ZrCo2Ge3 (I4/mmm)

ZrCo2Ge3 was derived from ZrNi2Ge3 (I4/mmm; itself a constructed crystal) by replacing Ni by Co.

r2SCAN: meta-GGA DFT (VASP), gave the structure
PBEsol: plane-wave DFT (VASP), relaxed for itself
PET-OMat-S: machine-learned potential, relaxed for itself
BEEF-vdW: plane-wave DFT (VASP), at the r2SCAN geometry

Computing times, on virtual CPUs of a shared Intel Xeon server
Method | k-points | One run
r2SCAN (VASP) | 8×8×8 | 4.1 min on 12 CPUs
PBEsol (VASP) | 8×8×8 | 2.4 min on 6 CPUs
BEEF-vdW (VASP) | 8×8×8 | 7.6 min on 2 CPUs
PET-OMat-S | n/a | under 1 s on 1 CPU
One run is the wall time to compute the 12-atom cell from scratch, at fixed geometry with those k-points, plus any analysis of its bands, orbitals and charges, which differs between methods.

The properties listed below are for a state with no moment on Co. BEEF-vdW is a GGA with nonlocal correlation for dispersion forces, fitted with surface chemistry in mind. The density of states is a broadened average over interpolated bands, and can be 20% or more from the value at the Fermi level itself.

The crystal is tetragonal (I4/mmm). Its primitive cell in extended XYZ format, in Å:
12
Lattice="0 -3.9155 0 -3.9155 0 0 1.9578 -1.9578 -11.8547" pbc="T T T"
Co -1.958 -3.916 -5.927
Co 0 -1.958 -5.927
Co -1.958 -1.958 -2.374
Co 0 -3.916 -9.481
Ge -1.958 -1.958 -4.62
Ge 0 -3.916 -7.235
Ge -1.958 -3.916 -10.596
Ge 0 -1.958 -1.259
Ge 0 -1.958 -10.596
Ge -1.958 -3.916 -1.259
Zr -1.958 -1.958 -8.136
Zr 0 -3.916 -3.719

Method | Formation energy (eV/atom) | Volume per atom (Å³) | Bulk modulus (GPa) | Density of states within 0.4 eV of E_F (states/eV per atom)
r2SCAN | −0.371 | 15.15 | n/a | 0.56
PBEsol | −0.499 | 14.95 | n/a | 0.64
PET-OMat-S | −0.412 | 15.56 | 133 | n/a
BEEF-vdW | n/a | n/a | n/a | 0.63

It has no band gap in r2SCAN, and the states at the Fermi level are mainly Co d and Zr d.

At 0 K, PET-OMat-S finds no imaginary vibration in a supercell of 48 atoms.